Relaxed structures from a DFT study of gaseous GaCl(NMe2)2; name: chlorobis(dimethylamido)gallium

They can include metastable forms and fragments. An ion may have rearranged or come apart. Learned potentials proposed many of the starting structures.

The neutral form of GaCl(NMe2)2 (4 C, 1 Cl, 1 Ga, 12 H and 2 N atoms, singlet), relaxed in ωB97X-D3(BJ):
20
pbc="F F F"
Ga -0.832 0.4 0.09
Cl -2.761 1.328 0.302
C -1.193 -1.027 2.539
N -0.42 -0.855 1.325
C 0.688 -1.78 1.21
H -0.576 -0.852 3.441
H -2.039 -0.326 2.564
H -1.603 -2.054 2.611
H 1.183 -1.689 0.233
H 0.341 -2.827 1.305
H 1.452 -1.614 1.996
C 1.585 0.684 -1.458
N 0.174 0.971 -1.299
C -0.373 1.784 -2.368
H 1.986 0.159 -0.579
H 2.169 1.617 -1.577
H 1.783 0.056 -2.35
H -1.435 2.002 -2.185
H 0.162 2.749 -2.452
H -0.293 1.273 -3.347

The cation of GaCl(NMe2)2 (4 C, 1 Cl, 1 Ga, 12 H and 2 N atoms, charge +1, doublet), relaxed in ωB97X-D3(BJ):
20
pbc="F F F"
Ga 0.826 -0.174 -0.715
Cl 2.112 -1.089 -2.086
C -0.034 -2.916 0.013
N -0.444 -1.537 -0.074
C -1.833 -1.257 0.19
H -0.275 -3.403 -0.954
H 1.051 -2.996 0.162
H -0.589 -3.442 0.806
H -2.101 -0.237 -0.114
H -2.471 -1.995 -0.328
H -2.018 -1.376 1.276
C 1.478 2.552 -0.651
N 0.655 1.475 -0.099
C -0.192 1.884 1.014
H 0.839 3.362 -1.042
H 2.105 2.183 -1.475
H 2.139 2.974 0.125
H 0.416 2.327 1.821
H -0.931 2.637 0.69
H -0.733 1.028 1.443

The anion of GaCl(NMe2)2 (4 C, 1 Cl, 1 Ga, 12 H and 2 N atoms, charge -1, doublet), relaxed in ωB97X-D3(BJ):
20
pbc="F F F"
Ga -1.138 0.283 -0.321
Cl -1.776 2.287 0.647
C -1.396 -0.902 2.327
N -0.569 -0.789 1.156
C 0.119 -2.017 0.849
H -0.789 -1.139 3.229
H -1.917 0.049 2.517
H -2.17 -1.704 2.25
H 0.714 -1.898 -0.071
H -0.565 -2.887 0.697
H 0.815 -2.307 1.668
C 1.564 1.126 -0.633
N 0.442 0.586 -1.366
C 0.287 1.238 -2.642
H 1.639 0.642 0.354
H 1.487 2.224 -0.456
H 2.522 0.953 -1.173
H -0.587 0.83 -3.178
H 0.139 2.342 -2.563
H 1.179 1.084 -3.291
